Relaxed structures from a DFT study of Ir(cyclo[CCHCHCHCH])(C2H4)2 adsorbed on Si-terminated IrSi(011) (axes b < a < c)

They can include metastable forms and reference structures, such as a clean host or a free molecule. Learned potentials proposed many of the starting structures, and made any amorphous part.

A slab (C9H12Ir49Si48), relaxed in rev-vdW-DF2 with the first 48 atoms held:
118
Lattice="13.176 0 0 -5.5698 11.9409 0 0 0 25" pbc="T T F"
Si 6.923 2.416 6
Si -0.296 2.818 6
Si 2.237 5.401 6
Si 8.194 5.803 6
Si -2.449 8.386 6
Si 3.507 8.788 6
Si 6.04 11.371 6
Si -1.179 11.774 6
Ir 0.398 0.6 6.788
Ir 4.62 2.107 6.788
Ir 8.888 3.585 6.788
Ir -0.066 5.092 6.788
Ir 4.201 6.571 6.788
Ir 8.423 8.078 6.788
Ir -0.485 9.556 6.788
Ir 3.737 11.063 6.788
Ir 6.696 0.194 7.05
Ir 10.963 1.672 7.05
Ir 2.009 3.179 7.05
Ir 6.277 4.657 7.05
Ir -2.677 6.164 7.05
Ir 1.59 7.643 7.05
Ir 5.812 9.15 7.05
Ir -3.096 10.628 7.05
Si 2.703 0.961 7.837
Si 8.66 1.364 7.837
Si 11.193 3.947 7.837
Si 3.973 4.349 7.837
Si 6.506 6.932 7.837
Si -0.713 7.334 7.837
Si 1.82 9.917 7.837
Si 7.777 10.319 7.837
Si 12.434 0.724 8.916
Si 5.215 1.126 8.916
Si 7.747 3.709 8.916
Si 0.528 4.111 8.916
Si 3.061 6.694 8.916
Si 9.018 7.096 8.916
Si -1.625 9.68 8.916
Si 4.331 10.082 8.916
Ir 10.131 0.415 9.704
Ir 1.222 1.894 9.704
Ir 5.444 3.401 9.704
Ir 9.712 4.879 9.704
Ir 0.758 6.386 9.704
Ir 5.025 7.864 9.704
Ir -3.929 9.371 9.704
Ir 0.339 10.849 9.704
Ir 7.515 1.496 9.906
Ir 2.836 4.482 9.93
Ir 7.113 5.955 9.908
Ir -1.852 7.474 9.904
Ir 2.423 8.948 9.913
Ir 6.643 10.473 9.924
Ir -2.253 11.933 9.905
Ir -1.358 3.013 9.984
Si 3.504 2.271 10.744
Si 9.515 2.638 10.723
Si 4.817 5.634 10.728
Si 7.316 8.236 10.712
Si 0.124 8.627 10.73
Si 2.612 11.236 10.739
Si -4.532 11.602 10.695
Si -1.187 5.278 10.757
Si 0.084 2.072 11.811
Si 6.086 2.438 11.882
Si 8.579 5.04 11.896
Si 1.414 5.423 11.875
Si 3.862 8.065 11.878
Si -3.271 8.407 11.876
Si -0.792 11.067 11.882
Si 5.137 11.455 11.893
Ir 6.252 4.777 12.548
Ir 5.915 9.18 12.52
Ir -3.129 10.754 12.542
Ir 6.822 0.239 12.591
Ir 2.092 3.201 12.606
Ir -2.57 6.19 12.555
Ir 1.561 7.782 12.57
Ir 10.99 1.838 12.653
Ir 8.325 2.791 12.701
Ir 7.38 11.721 12.678
Ir 4.151 1.29 12.787
Ir 3.647 5.814 12.776
Ir 7.964 7.251 12.756
Ir -1.04 8.839 12.779
Ir 3.272 10.255 12.759
Ir -0.533 4.245 12.924
Si -0.362 6.613 13.286
Si 1.847 0.935 13.445
Si 4.363 3.576 13.415
Si 5.625 6.983 13.386
Si 8.17 9.539 13.398
Si 0.947 9.978 13.428
Si 9.078 0.603 13.603
Si 10.222 4.018 13.623
Ir 0.003 1.996 14.508
C 11.01 1.941 14.796
H 0.895 5.643 14.939
C 0.045 4.931 14.973
C 10.048 0.862 15.307
C 10.467 3.249 15.4
H -0.823 5.416 15.449
H 4.915 11.828 15.573
H 1.848 0.055 15.662
C 0.468 3.684 15.698
H 1.557 3.675 15.844
H 11.211 3.879 15.904
C 1.292 0.95 15.976
H 7.054 11.75 16.08
C -0.094 0.783 16.27
C 9.16 1.527 16.291
C 9.35 2.862 16.296
H 1.9 1.669 16.529
H -0.033 3.584 16.676
H 8.402 0.992 16.865
H 8.79 3.581 16.894
H -0.539 1.345 17.095

A slab (C9H12Ir49Si48), relaxed in rev-vdW-DF2 with the first 48 atoms held:
118
Lattice="13.176 0 0 -5.5698 11.9409 0 0 0 25" pbc="T T F"
Si 6.923 2.416 6
Si -0.296 2.818 6
Si 2.237 5.401 6
Si 8.194 5.803 6
Si -2.449 8.386 6
Si 3.507 8.788 6
Si 6.04 11.371 6
Si -1.179 11.774 6
Ir 0.398 0.6 6.788
Ir 4.62 2.107 6.788
Ir 8.888 3.585 6.788
Ir -0.066 5.092 6.788
Ir 4.201 6.571 6.788
Ir 8.423 8.078 6.788
Ir -0.485 9.556 6.788
Ir 3.737 11.063 6.788
Ir 6.696 0.194 7.05
Ir 10.963 1.672 7.05
Ir 2.009 3.179 7.05
Ir 6.277 4.657 7.05
Ir -2.677 6.164 7.05
Ir 1.59 7.643 7.05
Ir 5.812 9.15 7.05
Ir -3.096 10.628 7.05
Si 2.703 0.961 7.837
Si 8.66 1.364 7.837
Si 11.193 3.947 7.837
Si 3.973 4.349 7.837
Si 6.506 6.932 7.837
Si -0.713 7.334 7.837
Si 1.82 9.917 7.837
Si 7.777 10.319 7.837
Si 12.434 0.724 8.916
Si 5.215 1.126 8.916
Si 7.747 3.709 8.916
Si 0.528 4.111 8.916
Si 3.061 6.694 8.916
Si 9.018 7.096 8.916
Si -1.625 9.68 8.916
Si 4.331 10.082 8.916
Ir 10.131 0.415 9.704
Ir 1.222 1.894 9.704
Ir 5.444 3.401 9.704
Ir 9.712 4.879 9.704
Ir 0.758 6.386 9.704
Ir 5.025 7.864 9.704
Ir -3.929 9.371 9.704
Ir 0.339 10.849 9.704
Ir 7.516 1.498 9.91
Ir -1.378 2.963 9.899
Ir 2.835 4.479 9.912
Ir 7.119 5.965 9.934
Ir -1.857 7.46 9.908
Ir 2.427 8.936 9.909
Ir -2.244 11.93 9.88
Ir 6.645 10.485 9.953
Si 3.497 2.261 10.738
Si 9.501 2.644 10.716
Si -1.171 5.237 10.719
Si 4.81 5.627 10.74
Si 7.303 8.254 10.697
Si 0.13 8.61 10.711
Si 2.613 11.22 10.713
Si -4.515 11.621 10.652
Si 0.086 2.029 11.897
Si 6.086 2.421 11.887
Si 8.545 5.029 11.869
Si 1.418 5.39 11.878
Si 3.894 8.001 11.909
Si -3.29 8.371 11.88
Si -0.813 11.021 11.862
Si 5.166 11.353 11.853
Ir -3.134 10.72 12.421
Ir 10.923 1.771 12.53
Ir 6.225 4.749 12.547
Ir -2.565 6.166 12.542
Ir 5.918 9.129 12.507
Ir 6.802 0.209 12.565
Ir 2.116 3.165 12.576
Ir 1.565 7.739 12.55
Ir 7.39 11.671 12.636
Ir 7.928 7.21 12.708
Ir 3.255 10.216 12.749
Ir 4.145 1.249 12.772
Ir 8.329 2.803 12.766
Ir -0.526 4.239 12.768
Ir 3.639 5.777 12.786
Ir -1.042 8.765 12.752
Si 9.049 0.563 13.403
Si 4.361 3.53 13.428
Si 10.314 3.958 13.396
Si -0.314 6.527 13.391
Si 0.92 9.933 13.398
Si 1.816 0.896 13.506
Si 8.209 9.527 13.46
Si 5.593 6.917 13.596
H 6.423 11.907 14.949
C 7.48 11.622 14.99
Ir 6.805 8.323 15.056
H 7.426 5.6 15.35
C 7.951 10.282 15.322
C 0.921 0.642 15.411
H 4.915 10.284 15.524
H 4.097 8.646 15.632
H 0.671 1.671 15.692
H 9.221 7.25 15.816
C 4.984 9.245 15.852
C -3.976 10.457 16.01
C 7.239 6.407 16.062
C -3.656 11.8 16.111
C 8.267 7.343 16.344
H -3.326 9.639 16.32
H 2.831 0.265 16.538
H 6.484 6.171 16.816
C 5.844 8.888 16.918
H 8.32 7.819 17.326
H 6.422 9.66 17.428
H 5.615 8.008 17.523

A slab (C9H12Ir49Si48), relaxed in rev-vdW-DF2 with the first 48 atoms held:
118
Lattice="13.176 0 0 -5.5698 11.9409 0 0 0 25" pbc="T T F"
Si 6.923 2.416 6
Si -0.296 2.818 6
Si 2.237 5.401 6
Si 8.194 5.803 6
Si -2.449 8.386 6
Si 3.507 8.788 6
Si 6.04 11.371 6
Si -1.179 11.774 6
Ir 0.398 0.6 6.788
Ir 4.62 2.107 6.788
Ir 8.888 3.585 6.788
Ir -0.066 5.092 6.788
Ir 4.201 6.571 6.788
Ir 8.423 8.078 6.788
Ir -0.485 9.556 6.788
Ir 3.737 11.063 6.788
Ir 6.696 0.194 7.05
Ir 10.963 1.672 7.05
Ir 2.009 3.179 7.05
Ir 6.277 4.657 7.05
Ir -2.677 6.164 7.05
Ir 1.59 7.643 7.05
Ir 5.812 9.15 7.05
Ir -3.096 10.628 7.05
Si 2.703 0.961 7.837
Si 8.66 1.364 7.837
Si 11.193 3.947 7.837
Si 3.973 4.349 7.837
Si 6.506 6.932 7.837
Si -0.713 7.334 7.837
Si 1.82 9.917 7.837
Si 7.777 10.319 7.837
Si 12.434 0.724 8.916
Si 5.215 1.126 8.916
Si 7.747 3.709 8.916
Si 0.528 4.111 8.916
Si 3.061 6.694 8.916
Si 9.018 7.096 8.916
Si -1.625 9.68 8.916
Si 4.331 10.082 8.916
Ir 10.131 0.415 9.704
Ir 1.222 1.894 9.704
Ir 5.444 3.401 9.704
Ir 9.712 4.879 9.704
Ir 0.758 6.386 9.704
Ir 5.025 7.864 9.704
Ir -3.929 9.371 9.704
Ir 0.339 10.849 9.704
Ir 7.516 1.498 9.91
Ir -1.377 2.967 9.908
Ir 2.838 4.491 9.927
Ir 7.132 5.977 9.946
Ir -1.859 7.467 9.901
Ir 2.418 8.933 9.908
Ir 6.631 10.471 9.878
Ir -2.267 11.925 9.912
Si 7.313 8.28 10.65
Si 3.503 2.262 10.739
Si 9.507 2.631 10.713
Si -1.175 5.249 10.718
Si 4.821 5.633 10.704
Si 0.115 8.615 10.72
Si 2.622 11.22 10.711
Si -4.558 11.588 10.737
Si 8.557 4.999 11.849
Si 0.071 2.066 11.889
Si 6.053 2.422 11.903
Si 1.402 5.399 11.874
Si 3.855 8.014 11.884
Si -3.326 8.397 11.898
Si -0.842 11.025 11.878
Si 5.206 11.383 11.861
Ir 5.916 9.151 12.416
Ir 6.233 4.727 12.482
Ir -2.568 6.168 12.531
Ir 1.55 7.748 12.547
Ir 6.795 0.207 12.551
Ir 10.938 1.774 12.562
Ir 2.119 3.182 12.565
Ir 7.896 7.145 12.634
Ir -3.154 10.716 12.573
Ir 3.641 5.758 12.746
Ir 3.26 10.222 12.749
Ir 4.137 1.261 12.779
Ir 8.331 2.786 12.755
Ir -0.534 4.259 12.769
Ir -1.063 8.777 12.767
Ir 7.431 11.748 12.771
Si 9.059 0.554 13.397
Si 1.8 0.966 13.425
Si 10.308 3.957 13.403
Si -0.326 6.544 13.395
Si 0.921 9.938 13.395
Si 5.61 6.97 13.457
Si 8.09 9.486 13.505
Si 4.35 3.527 13.56
H 8.531 6.382 14.963
C 7.815 7.21 14.968
Ir 5.295 5.085 15.086
H 6.138 2.387 15.254
C 6.401 7.036 15.307
C 8.217 8.575 15.396
H 7.819 4.174 15.576
H 2.667 5.621 15.717
H -3.928 8.786 15.702
C 5.927 3.19 15.966
C 6.008 8.242 15.989
C 7.07 9.118 16.092
C 6.909 4.199 16.183
C 3.409 4.978 16.197
H 3.085 3.944 16.337
H 4.986 8.476 16.287
H 7.025 10.123 16.514
H 5.254 2.896 16.778
C 4.404 5.539 17.027
H 7.023 4.658 17.168
H 4.403 6.609 17.23
H 4.854 4.933 17.819

A slab (C9H12Ir49Si48), relaxed in rev-vdW-DF2 with the first 48 atoms held:
118
Lattice="13.176 0 0 -5.5698 11.9409 0 0 0 25" pbc="T T F"
Si 6.923 2.416 6
Si -0.296 2.818 6
Si 2.237 5.401 6
Si 8.194 5.803 6
Si -2.449 8.386 6
Si 3.507 8.788 6
Si 6.04 11.371 6
Si -1.179 11.774 6
Ir 0.398 0.6 6.788
Ir 4.62 2.107 6.788
Ir 8.888 3.585 6.788
Ir -0.066 5.092 6.788
Ir 4.201 6.571 6.788
Ir 8.423 8.078 6.788
Ir -0.485 9.556 6.788
Ir 3.737 11.063 6.788
Ir 6.696 0.194 7.05
Ir 10.963 1.672 7.05
Ir 2.009 3.179 7.05
Ir 6.277 4.657 7.05
Ir -2.677 6.164 7.05
Ir 1.59 7.643 7.05
Ir 5.812 9.15 7.05
Ir -3.096 10.628 7.05
Si 2.703 0.961 7.837
Si 8.66 1.364 7.837
Si 11.193 3.947 7.837
Si 3.973 4.349 7.837
Si 6.506 6.932 7.837
Si -0.713 7.334 7.837
Si 1.82 9.917 7.837
Si 7.777 10.319 7.837
Si 12.434 0.724 8.916
Si 5.215 1.126 8.916
Si 7.747 3.709 8.916
Si 0.528 4.111 8.916
Si 3.061 6.694 8.916
Si 9.018 7.096 8.916
Si -1.625 9.68 8.916
Si 4.331 10.082 8.916
Ir 10.131 0.415 9.704
Ir 1.222 1.894 9.704
Ir 5.444 3.401 9.704
Ir 9.712 4.879 9.704
Ir 0.758 6.386 9.704
Ir 5.025 7.864 9.704
Ir -3.929 9.371 9.704
Ir 0.339 10.849 9.704
Ir 7.516 1.499 9.911
Ir -1.377 2.967 9.909
Ir 2.838 4.492 9.927
Ir 7.132 5.977 9.945
Ir -1.859 7.467 9.901
Ir 2.418 8.934 9.908
Ir 6.632 10.471 9.878
Ir -2.267 11.925 9.912
Si 3.503 2.262 10.738
Si 9.507 2.632 10.714
Si -1.176 5.25 10.718
Si 4.822 5.633 10.704
Si 7.314 8.279 10.65
Si 0.115 8.615 10.72
Si 2.621 11.22 10.711
Si -4.558 11.588 10.738
Si 8.557 5.002 11.85
Si 0.069 2.067 11.888
Si 6.052 2.424 11.903
Si 1.4 5.401 11.874
Si 3.854 8.016 11.883
Si -3.327 8.399 11.9
Si -0.843 11.027 11.878
Si 5.206 11.385 11.861
Ir 5.914 9.153 12.413
Ir 6.233 4.73 12.483
Ir -2.568 6.171 12.533
Ir 1.549 7.75 12.548
Ir 6.795 0.209 12.552
Ir 10.937 1.775 12.563
Ir 2.118 3.183 12.563
Ir 7.895 7.149 12.637
Ir -3.155 10.718 12.576
Ir 3.64 5.759 12.745
Ir 4.136 1.263 12.779
Ir 8.33 2.788 12.757
Ir -0.534 4.261 12.769
Ir -1.063 8.779 12.768
Ir 3.26 10.224 12.75
Ir 7.429 11.749 12.771
Si 9.058 0.556 13.397
Si 1.799 0.968 13.425
Si 10.307 3.96 13.403
Si -0.327 6.545 13.395
Si 0.92 9.94 13.395
Si 5.609 6.971 13.455
Si 8.086 9.488 13.508
Si 4.348 3.529 13.557
H 8.52 6.397 14.969
C 7.8 7.222 14.98
Ir 5.285 5.09 15.085
H 6.137 2.398 15.257
C 6.386 7.044 15.308
C 8.194 8.589 15.405
H 7.811 4.189 15.579
H 2.647 5.591 15.705
H -3.955 8.805 15.723
C 5.923 3.199 15.971
C 5.982 8.251 15.982
C 7.039 9.132 16.09
C 6.902 4.211 16.187
C 3.397 4.963 16.192
H 3.088 3.926 16.34
H 4.955 8.48 16.271
H 6.987 10.138 16.506
H 5.25 2.904 16.782
C 4.383 5.546 17.02
H 7.014 4.671 17.172
H 4.362 6.618 17.213
H 4.84 4.953 17.818

A slab (C9H12Ir49Si48), relaxed in rev-vdW-DF2 with the first 48 atoms held:
118
Lattice="13.176 0 0 -5.5698 11.9409 0 0 0 25" pbc="T T F"
Si 6.923 2.416 6
Si -0.296 2.818 6
Si 2.237 5.401 6
Si 8.194 5.803 6
Si -2.449 8.386 6
Si 3.507 8.788 6
Si 6.04 11.371 6
Si -1.179 11.774 6
Ir 0.398 0.6 6.788
Ir 4.62 2.107 6.788
Ir 8.888 3.585 6.788
Ir -0.066 5.092 6.788
Ir 4.201 6.571 6.788
Ir 8.423 8.078 6.788
Ir -0.485 9.556 6.788
Ir 3.737 11.063 6.788
Ir 6.696 0.194 7.05
Ir 10.963 1.672 7.05
Ir 2.009 3.179 7.05
Ir 6.277 4.657 7.05
Ir -2.677 6.164 7.05
Ir 1.59 7.643 7.05
Ir 5.812 9.15 7.05
Ir -3.096 10.628 7.05
Si 2.703 0.961 7.837
Si 8.66 1.364 7.837
Si 11.193 3.947 7.837
Si 3.973 4.349 7.837
Si 6.506 6.932 7.837
Si -0.713 7.334 7.837
Si 1.82 9.917 7.837
Si 7.777 10.319 7.837
Si 12.434 0.724 8.916
Si 5.215 1.126 8.916
Si 7.747 3.709 8.916
Si 0.528 4.111 8.916
Si 3.061 6.694 8.916
Si 9.018 7.096 8.916
Si -1.625 9.68 8.916
Si 4.331 10.082 8.916
Ir 10.131 0.415 9.704
Ir 1.222 1.894 9.704
Ir 5.444 3.401 9.704
Ir 9.712 4.879 9.704
Ir 0.758 6.386 9.704
Ir 5.025 7.864 9.704
Ir -3.929 9.371 9.704
Ir 0.339 10.849 9.704
Ir 7.524 1.496 9.915
Ir -1.377 2.966 9.912
Ir 2.832 4.485 9.905
Ir 7.123 5.953 9.907
Ir 2.433 8.941 9.902
Ir 6.637 10.475 9.877
Ir -2.262 11.928 9.908
Ir -1.857 7.472 9.957
Si 7.3 8.274 10.627
Si 3.516 2.262 10.738
Si 9.522 2.628 10.746
Si -1.197 5.269 10.724
Si 4.8 5.643 10.72
Si 0.165 8.606 10.722
Si 2.632 11.217 10.739
Si -4.556 11.6 10.742
Si -3.272 8.438 11.848
Si 0.087 2.077 11.891
Si 6.132 2.427 11.885
Si 8.673 4.987 11.886
Si 1.413 5.461 11.915
Si 3.935 8.047 11.946
Si -0.792 11.061 11.89
Si 5.239 11.425 11.885
Ir 5.983 9.194 12.447
Ir 2.137 3.23 12.546
Ir 6.265 4.763 12.467
Ir 7.929 7.128 12.543
Ir 6.839 0.228 12.588
Ir 10.968 1.804 12.6
Ir 1.603 7.775 12.571
Ir -3.104 10.734 12.554
Ir -0.544 4.284 12.693
Ir -2.587 6.277 12.742
Ir -1.017 8.789 12.732
Ir 4.178 1.306 12.803
Ir 8.373 2.821 12.782
Ir 3.688 5.833 12.784
Ir 3.309 10.249 12.783
Ir 7.479 11.764 12.801
Si 9.098 0.585 13.434
Si 1.846 0.994 13.399
Si 4.408 3.601 13.394
Si 0.95 9.942 13.409
Si 8.139 9.482 13.5
Si 10.374 3.972 13.641
Si -0.262 6.544 13.587
Si 5.732 6.967 13.591
Ir 9.293 7.802 14.795
C -2.446 6.208 14.911
H 7.824 5.691 15.302
C 10.391 4.802 15.417
C -1.007 6.463 15.391
C 6.229 7.134 15.431
C 7.692 6.723 15.663
H -0.821 7.453 15.833
H 6.03 8.171 15.752
H 9.394 4.665 15.861
H 5.582 6.473 16.039
H -4.039 10.261 16.084
C -0.651 5.303 16.244
C -1.64 4.386 16.266
C -4.274 9.229 16.36
H 7.905 6.744 16.747
C -3.204 8.357 16.732
H -2.181 8.745 16.706
H 11.563 3.439 16.807
H 0.301 5.218 16.769
H 7.917 9.107 16.819
H -3.365 7.572 17.476
